Relaxed surfaces of IrPd7Ca2Al2 (Pmmm)

Miller indices refer to the conventional cell with roughly a = 4.1 Å, b = 4.1 Å, c = 11.3 Å. A slab's termination, or an adsorbate's site, needn't be the most stable one. Unless it was free, the lattice is the bulk crystal's, which may come from another functional.

A (001) slab (4 Al, 4 Ca, 2 Ir and 14 Pd atoms, net moment 0.1 μB), relaxed in r2SCAN with the first 12 atoms held:
24
Lattice="4.0822 0 0 0 4.1287 0 0 0 35.6992" pbc="T T F"
Ca 0 0 12.765
Pd 2.041 2.064 12.758
Pd 2.041 0 14.762
Ir 0 2.064 14.762
Ca 0 0 16.759
Pd 2.041 2.064 16.765
Pd 2.041 0 18.934
Pd 0 2.064 18.939
Al 0 0 20.474
Al 2.041 2.064 20.474
Pd 2.041 0 22.014
Pd 0 2.064 22.008
Pd 2.041 0 7.534
Pd 0 2.064 7.534
Al 0 0 9.022
Al 2.041 2.064 9.035
Pd 2.041 0 10.597
Pd 0 2.064 10.592
Ca 0 0 24.186
Pd 2.041 2.064 24.178
Pd 2.041 0 26.171
Ir 0 2.064 26.242
Pd 2.041 2.064 27.891
Ca 0 0 28.385
